Relaxed structures: P63mc GaN(11-20) on P-31m CaSb2O6(10-12)

2 cells of GaN(11-20) on 1 of CaSb2O6(10-12), with [1-100] along [1-210]; the film is strained by +0.1% and −4.7% in the plane and +2.0% along its normal. The learned potential PET-MAD placed the film on the substrate, for up to three pairs of terminations. DFT then relaxed up to 6 Å on each side of the interface, with the rest of the substrate held and the rest of the film rigid, and the same atoms of each slab alone.

The interface (9 Ca, 48 Ga, 48 N, 54 O and 18 Sb atoms), relaxed in r2SCAN+rVV10:
177
Lattice="5.2529 0 0 0 10.3765 0 0 0 51.84" pbc="T T F"
O 0.465 4.649 6.524
O 4.795 1.276 6.692
Sb 0.31 2.856 7.295
O 3.603 6.506 7.301
Ca 5.187 9.666 7.715
O 1.991 2.406 7.902
O 0.934 7.487 7.851
Sb 5.198 5.731 8.138
O 4.58 3.854 8.675
O 3.241 9.002 8.712
Sb 2.6 7.085 8.891
O 1.619 5.382 9.189
O 0.94 0.024 9.616
Ca 2.639 3.29 9.816
O 4.266 6.444 9.8
O 3.605 1.064 10.179
Sb 2.615 9.729 10.472
O 1.91 7.878 10.615
O 0.698 2.525 11.011
Sb 5.244 0.677 11.239
O 4.281 9.319 11.492
O 3.606 4.025 11.813
Ca 5.237 7.164 11.888
O 1.66 0.017 12.108
O 0.966 5.055 12.382
Sb 0 3.338 12.685
O 4.559 1.484 12.913
O 3.32 6.522 13.187
Sb 2.626 4.668 13.414
O 1.66 2.952 13.717
O 0.966 7.99 13.991
Ca 2.626 0.809 14.143
O 4.287 4.005 14.296
O 3.593 9.044 14.569
Sb 2.626 7.327 14.873
O 1.933 5.473 15.1
O 0.694 0.135 15.374
Sb 0 8.657 15.602
O 4.287 6.94 15.905
O 3.593 1.602 16.179
Ca 0 4.798 16.331
O 1.66 7.994 16.483
O 0.966 2.656 16.757
Sb 0 0.939 17.06
O 4.559 9.462 17.288
O 3.32 4.123 17.561
Sb 2.626 2.269 17.789
O 1.66 0.552 18.092
O 0.966 5.591 18.366
Ca 2.626 8.787 18.518
O 4.287 1.606 18.67
O 3.593 6.645 18.944
Sb 2.626 4.928 19.247
O 1.933 3.074 19.475
O 0.694 8.112 19.749
Sb 0 6.258 19.976
O 4.287 4.541 20.28
O 3.604 9.56 20.544
Ca 0.014 2.387 20.666
O 1.673 5.625 20.857
O 0.973 0.237 21.124
Sb 0.007 8.906 21.443
O 4.547 7.061 21.665
O 3.319 1.717 21.838
Sb 2.641 10.232 22.142
O 1.67 8.518 22.475
O 1.002 3.307 22.594
Ca 2.613 6.404 22.95
O 4.289 9.578 23.048
O 3.619 4.312 23.286
Sb 2.648 2.569 23.491
O 1.973 0.692 23.796
O 0.587 5.86 24.093
Sb 0.044 3.885 24.259
O 4.305 2.172 24.492
O 1.656 3.108 25.044
Ca 0.075 0.236 25.097
O 3.269 6.546 25.696
O 0.298 8.466 25.685
Sb 5.165 6.561 25.806
O 5.047 4.491 26.115
N 0.725 1.438 27.306
Ga 0.85 3.362 27.431
Ga 2.644 5.829 27.434
N 2.768 9.379 27.395
N 2.581 4.006 27.53
N 0.903 6.676 27.524
Ga 1.071 8.624 27.475
Ga 2.454 0.801 27.664
Ga 5.241 0.829 29.006
N 3.478 6.672 28.984
Ga 3.545 8.626 28.979
N 0.093 9.259 29.014
N 3.46 1.494 29.095
Ga 3.447 3.429 29.062
N 0 4.04 29.072
Ga 5.251 5.95 29.109
Ga 2.639 0.8 30.704
N 0.839 1.458 30.651
Ga 0.864 3.402 30.671
N 2.654 4.078 30.713
Ga 2.652 6.009 30.652
N 0.851 6.665 30.668
Ga 0.897 8.607 30.657
N 2.708 9.238 30.651
Ga 0.026 0.816 32.284
N 3.479 1.471 32.295
Ga 3.499 3.414 32.294
N 0.045 4.062 32.294
Ga 0.028 5.998 32.293
N 3.481 6.659 32.276
Ga 3.514 8.595 32.282
N 0.063 9.252 32.278
Ga 2.656 0.816 33.906
N 0.855 1.468 33.906
Ga 0.878 3.41 33.905
N 2.68 4.063 33.904
Ga 2.656 6.004 33.906
N 0.855 6.656 33.906
Ga 0.878 8.598 33.905
N 2.68 9.251 33.904
Ga 0.029 0.816 35.529
N 3.481 1.468 35.529
Ga 3.504 3.41 35.528
N 0.053 4.063 35.527
Ga 0.029 6.004 35.529
N 3.481 6.656 35.529
Ga 3.504 8.598 35.528
N 0.053 9.251 35.527
Ga 2.656 0.816 37.151
N 0.855 1.468 37.151
Ga 0.878 3.41 37.15
N 2.68 4.063 37.15
Ga 2.656 6.004 37.151
N 0.855 6.656 37.151
Ga 0.878 8.598 37.15
N 2.68 9.251 37.15
Ga 0.029 0.816 38.774
N 3.481 1.468 38.774
Ga 3.504 3.41 38.773
N 0.053 4.063 38.773
Ga 0.029 6.004 38.774
N 3.481 6.656 38.774
Ga 3.504 8.598 38.773
N 0.053 9.251 38.773
Ga 2.656 0.816 40.397
N 0.855 1.468 40.397
Ga 0.878 3.41 40.396
N 2.68 4.063 40.396
Ga 2.656 6.004 40.397
N 0.855 6.656 40.397
Ga 0.878 8.598 40.396
N 2.68 9.251 40.396
Ga 0.023 0.807 41.998
N 3.473 1.46 42.021
Ga 3.512 3.401 41.997
N 0.062 4.054 42.022
Ga 0.023 5.995 41.998
N 3.473 6.648 42.021
Ga 3.512 8.589 41.997
N 0.062 9.243 42.022
N 0.851 1.47 43.635
N 2.683 4.064 43.635
N 0.851 6.658 43.635
N 2.683 9.252 43.635
Ga 2.639 0.815 43.673
Ga 0.895 3.409 43.674
Ga 2.639 6.003 43.673
Ga 0.895 8.598 43.674
Ga 5.109 0.676 45.059
Ga 3.678 3.27 45.061
Ga 5.109 5.864 45.059
Ga 3.678 8.459 45.061
N 3.449 1.466 45.29
N 0.083 4.06 45.29
N 3.449 6.654 45.29
N 0.083 9.248 45.29

The strained slab of P63mc GaN(11-20) alone (48 Ga and 48 N atoms), relaxed in r2SCAN+rVV10:
96
Lattice="5.2529 0 0 0 10.3765 0 0 0 32" pbc="T T F"
N 0.85 1.481 7.054
N 2.729 4.075 7.053
N 0.85 6.669 7.054
N 2.729 9.263 7.053
Ga 2.511 0.694 7.268
Ga 1.068 3.288 7.267
Ga 2.511 5.882 7.268
Ga 1.068 8.476 7.267
Ga 0.037 0.829 8.666
N 3.502 1.484 8.705
Ga 3.542 3.423 8.665
N 0.077 4.079 8.704
Ga 0.037 6.018 8.666
N 3.502 6.673 8.705
Ga 3.542 8.612 8.665
N 0.077 9.267 8.704
Ga 2.671 0.822 10.34
N 0.868 1.476 10.322
Ga 0.907 3.416 10.339
N 2.711 4.07 10.321
Ga 2.671 6.01 10.34
N 0.868 6.664 10.322
Ga 0.908 8.604 10.339
N 2.711 9.258 10.321
Ga 0.051 0.828 11.943
N 3.503 1.482 11.947
Ga 3.527 3.422 11.942
N 0.075 4.076 11.946
Ga 0.051 6.016 11.943
N 3.503 6.67 11.947
Ga 3.527 8.61 11.942
N 0.075 9.265 11.946
Ga 2.678 0.828 13.563
N 0.877 1.48 13.563
Ga 0.9 3.422 13.563
N 2.702 4.075 13.562
Ga 2.678 6.016 13.563
N 0.877 6.668 13.563
Ga 0.9 8.61 13.563
N 2.702 9.263 13.562
Ga 0.051 0.828 15.186
N 3.503 1.48 15.186
Ga 3.526 3.422 15.185
N 0.075 4.075 15.185
Ga 0.051 6.016 15.186
N 3.503 6.668 15.186
Ga 3.526 8.61 15.185
N 0.075 9.263 15.185
Ga 2.678 0.828 16.809
N 0.877 1.48 16.809
Ga 0.9 3.422 16.808
N 2.702 4.075 16.808
Ga 2.678 6.016 16.809
N 0.877 6.668 16.809
Ga 0.9 8.61 16.808
N 2.702 9.263 16.808
Ga 0.051 0.828 18.432
N 3.503 1.48 18.432
Ga 3.526 3.422 18.431
N 0.075 4.075 18.431
Ga 0.051 6.016 18.432
N 3.503 6.668 18.432
Ga 3.526 8.61 18.431
N 0.075 9.263 18.431
Ga 2.678 0.828 20.055
N 0.877 1.48 20.055
Ga 0.9 3.422 20.054
N 2.702 4.075 20.054
Ga 2.678 6.016 20.055
N 0.877 6.668 20.055
Ga 0.9 8.61 20.054
N 2.702 9.263 20.054
Ga 0.045 0.819 21.656
N 3.495 1.472 21.679
Ga 3.534 3.413 21.655
N 0.084 4.067 21.68
Ga 0.045 6.008 21.656
N 3.495 6.66 21.679
Ga 3.534 8.602 21.655
N 0.084 9.255 21.68
Ga 2.661 0.828 23.331
N 0.873 1.482 23.293
Ga 0.917 3.421 23.332
N 2.705 4.076 23.293
Ga 2.661 6.016 23.331
N 0.873 6.67 23.293
Ga 0.917 8.61 23.332
N 2.705 9.264 23.293
Ga 5.131 0.689 24.717
Ga 3.7 3.283 24.718
Ga 5.131 5.877 24.717
Ga 3.7 8.471 24.718
N 3.471 1.478 24.948
N 0.105 4.072 24.948
N 3.471 6.666 24.948
N 0.105 9.26 24.948
